Relaxed structures: Zn0.75Cd0.25S0.8125Te0.1875/Zn0.0625Cd0.375Mg0.5625S0.4375Se0.5625 on GaAs(001)

Each layer is strained to the substrate's lattice, and an alloy is one quasirandom cell.

Bulk Zn0.0625Cd0.375Mg0.5625S0.4375Se0.5625, strained in its (001) plane (6 Cd, 9 Mg, 7 S, 9 Se and 1 Zn atoms), relaxed in r2SCAN+rVV10:
32
Lattice="7.9917 0 0 0 7.9917 0 0 0 12.2922" pbc="T T T"
Mg 3.99 0.027 0.603
Mg 3.938 3.993 0.681
Mg 0.003 7.936 0.682
Cd 0.063 4.011 0.767
Se 5.967 7.889 2.191
Se 2.02 7.982 2.234
S 2.096 4.016 2.289
Se 5.914 4.067 2.255
Mg 2.017 2.054 3.714
Cd 5.975 1.963 3.791
Mg 2.102 5.944 3.806
Mg 5.935 5.995 3.897
Se 0.074 2.038 5.339
Se 0.034 5.951 5.324
Se 3.913 1.973 5.396
S 3.998 6.022 5.37
Mg 3.992 7.929 6.883
Cd 0.013 0.002 6.969
Cd 3.988 4.051 6.987
Cd 7.972 3.989 7.086
Se 5.914 0.104 8.544
Se 2.092 7.958 8.544
S 5.949 3.917 8.604
S 2.017 4.026 8.587
Mg 2.086 2.051 9.982
Zn 5.905 2.069 10.033
Mg 1.999 5.94 10.07
Cd 5.966 5.968 10.088
Se 7.948 1.964 11.406
S 4.037 2.039 11.472
S 0.059 6.015 11.511
S 3.909 5.976 11.569

A superlattice of the two layers (14 Cd, 15 Mg, 29 S, 15 Se, 4 Te and 19 Zn atoms), relaxed in r2SCAN:
96
Lattice="7.9917 0 0 0 7.9917 0 0 0 35.161" pbc="T T T"
Cd 4.135 4.092 0.567
Zn 7.866 4.057 0.668
Zn 3.97 7.902 0.717
Zn 0.016 7.955 0.762
S 5.977 7.871 1.986
S 2.006 7.961 2.064
Te 1.941 3.999 2.202
S 6.085 4.137 2.161
Zn 1.997 1.785 3.541
Cd 5.99 1.953 3.462
Zn 6.012 6.071 3.496
Zn 1.993 6.183 3.573
S 0.006 6.091 4.826
S 3.996 6.085 4.813
S 0.109 1.903 4.892
S 3.883 1.909 4.895
Zn 0.089 4.014 5.967
Zn 3.904 4.019 5.971
Zn 0.032 7.974 6.257
Zn 3.951 7.973 6.271
S 5.997 7.985 7.412
Te 5.994 3.981 7.467
Te 1.994 4.004 7.723
S 1.971 7.983 7.652
Cd 6.03 1.81 9.149
Cd 6.029 6.157 9.139
Zn 1.97 1.805 9.161
Zn 1.972 6.185 9.155
S 3.898 1.783 10.509
S 3.891 6.196 10.486
S 0.098 1.918 10.625
S 0.111 6.076 10.595
Cd 4.082 3.999 11.71
Zn 7.96 4.018 11.777
Zn 0.048 7.973 11.999
Zn 3.954 7.968 11.995
S 6.114 4.117 13.214
S 5.993 7.9 13.199
Te 1.946 3.962 13.411
S 2.01 7.984 13.356
Cd 6.016 2.014 14.636
Zn 6.025 6.017 14.611
Zn 1.997 1.804 14.829
Zn 2.021 6.14 14.781
S 4.055 6.008 15.982
S 7.975 6.083 15.977
S 0.079 1.908 16.143
S 3.936 1.967 16.126
Mg 3.912 4.027 17.437
Cd 0.079 4.051 17.51
Mg 0.007 7.936 17.543
Mg 4.014 7.943 17.476
Se 5.913 4.07 18.996
Se 5.985 7.881 19.044
S 2.092 4.04 19.067
Se 2.031 7.934 19.064
Mg 2.025 2.057 20.473
Cd 5.977 1.997 20.579
Mg 2.082 5.923 20.631
Mg 5.928 5.957 20.687
Se 0.089 2.042 22.111
Se 0.014 5.939 22.127
Se 3.906 1.966 22.171
S 3.996 6.004 22.159
Cd 0.009 0.007 23.749
Mg 3.987 7.917 23.654
Cd 3.984 4.035 23.772
Cd 7.976 3.975 23.88
Se 5.904 0.104 25.321
Se 2.094 7.958 25.321
S 5.945 3.921 25.386
S 2.021 4.019 25.372
Mg 2.091 2.048 26.76
Zn 5.9 2.073 26.804
Mg 2.013 5.937 26.838
Cd 5.956 5.972 26.877
Se 7.949 1.997 28.162
S 4.031 2.049 28.251
S 0.071 6.01 28.27
S 3.898 5.96 28.365
Mg 3.958 0.033 29.652
Mg 0.022 7.957 29.684
Cd 0.051 4.024 29.848
Mg 3.924 3.979 29.784
Se 5.983 7.904 31.154
Se 1.989 0.035 31.271
S 2.073 4.006 31.396
Se 5.912 4.064 31.357
Cd 6.019 1.908 32.828
Mg 1.956 2.044 32.834
Mg 2.05 5.994 32.826
Mg 5.943 6.079 32.897
S 3.981 6.162 34.303
Se 3.94 1.857 34.399
Se 0.01 6.031 34.387
Se 0.023 1.991 34.517
